Relaxed structures: Pm-3m TiRu(100) on Fm-3m LaSe(100)

2 cells of TiRu(100) on 1 of LaSe(100), with [01-1] along [011]; the film is strained by −0.7% and −0.7% in the plane and +0.4% along its normal. The learned potential PET-MAD placed the film on the substrate, for up to three pairs of terminations. DFT then relaxed up to 6 Å on each side of the interface, with the rest of the substrate held and the rest of the film rigid, and the same atoms of each slab alone.

The interface (4 La, 8 Ru, 4 Se and 8 Ti atoms), relaxed in r2SCAN+rVV10:
24
Lattice="4.3016 0 0 0 4.3016 0 0 0 35.84" pbc="T T F"
Se 4.301 0.008 6.882
La 2.149 2.159 7.176
La 4.301 0.003 10.033
Se 2.15 2.154 10.077
Se 0.021 0.017 13.099
La 2.175 2.17 13.057
Se 2.226 2.213 16.149
La 0.126 0.113 16.218
Ru 2.87 0.809 18.423
Ru 0.821 2.858 18.423
Ti 0.755 0.743 19.777
Ti 2.931 2.919 19.758
Ru 2.92 0.747 21.385
Ru 0.759 2.908 21.385
Ti 0.764 0.751 22.87
Ti 2.912 2.9 22.862
Ru 2.91 0.747 24.42
Ru 0.76 2.897 24.42
Ti 0.759 0.748 25.935
Ti 2.91 2.899 25.935
Ru 2.91 0.743 27.522
Ru 0.759 2.893 27.522
Ti 0.761 0.749 28.958
Ti 2.912 2.9 28.958

The strained slab of Pm-3m TiRu(100) alone (8 Ru and 8 Ti atoms), relaxed in r2SCAN+rVV10:
16
Lattice="4.3016 0 0 0 4.3016 0 0 0 24" pbc="T T F"
Ru 2.938 0.769 6.754
Ru 0.787 2.92 6.753
Ti 0.787 0.769 7.999
Ti 2.938 2.92 7.999
Ru 2.938 0.77 9.668
Ru 0.787 2.921 9.668
Ti 0.787 0.771 11.112
Ti 2.938 2.922 11.112
Ru 2.938 0.771 12.691
Ru 0.787 2.922 12.691
Ti 0.786 0.773 14.207
Ti 2.937 2.923 14.207
Ru 2.937 0.767 15.794
Ru 0.786 2.918 15.794
Ti 0.789 0.773 17.23
Ti 2.939 2.924 17.23

The interface (4 La, 8 Ru, 4 Se and 8 Ti atoms), relaxed in r2SCAN+rVV10:
24
Lattice="4.3016 0 0 0 4.3016 0 0 0 35.84" pbc="T T F"
Se 4.301 0.008 6.836
La 2.149 2.159 7.13
La 4.301 0.003 9.987
Se 2.15 2.154 10.031
Se 0.007 0.007 12.954
La 2.159 2.158 13.093
La 0.019 0.014 15.934
Se 2.17 2.164 16.561
Ti 2.173 0.015 18.472
Ti 0.021 2.167 18.472
Ru 0.023 0.016 19.958
Ru 2.174 2.167 19.997
Ti 2.175 0.017 21.536
Ti 0.024 2.168 21.536
Ru 0.025 0.017 23.039
Ru 2.175 2.168 23.046
Ti 2.175 0.017 24.622
Ti 0.025 2.168 24.622
Ru 0.026 0.016 26.089
Ru 2.177 2.166 26.089
Ti 2.176 0.013 27.736
Ti 0.025 2.164 27.736
Ru 0.026 0.016 28.98
Ru 2.177 2.166 28.98

The strained slab of Pm-3m TiRu(100) alone (8 Ru and 8 Ti atoms), relaxed in r2SCAN+rVV10:
16
Lattice="4.3016 0 0 0 4.3016 0 0 0 24" pbc="T T F"
Ti 2.18 0.022 6.789
Ti 0.029 2.172 6.789
Ru 0.029 0.023 8.181
Ru 2.18 2.174 8.181
Ti 2.179 0.022 9.798
Ti 0.028 2.173 9.798
Ru 0.028 0.022 11.287
Ru 2.179 2.173 11.287
Ti 2.179 0.023 12.87
Ti 0.028 2.174 12.87
Ru 0.029 0.021 14.337
Ru 2.18 2.172 14.337
Ti 2.18 0.019 15.984
Ti 0.029 2.17 15.984
Ru 0.03 0.021 17.227
Ru 2.181 2.172 17.227
